Relaxed crystal structures

ZnSeO3·H2O (P21/c), relaxed in r2SCAN:
{"group": "P2_1/c", "cell": {"a": 4.773, "b": 13.345, "c": 7.281, "beta": 128.72}, "sites": [["Zn", "4e", 0.193, 0.2323, 0.377], ["H", "4e", 0.274, 0.615, 0.9598], ["H", "4e", 0.453, 0.6294, 0.2249], ["Se", "4e", 0.3795, 0.6043, 0.6176], ["O", "4e", 0.0466, 0.6343, 0.6254], ["O", "4e", 0.2668, 0.1794, 0.6657], ["O", "4e", 0.295, 0.6739, 0.3871], ["O", "4e", 0.4945, 0.115, 0.3828]]}
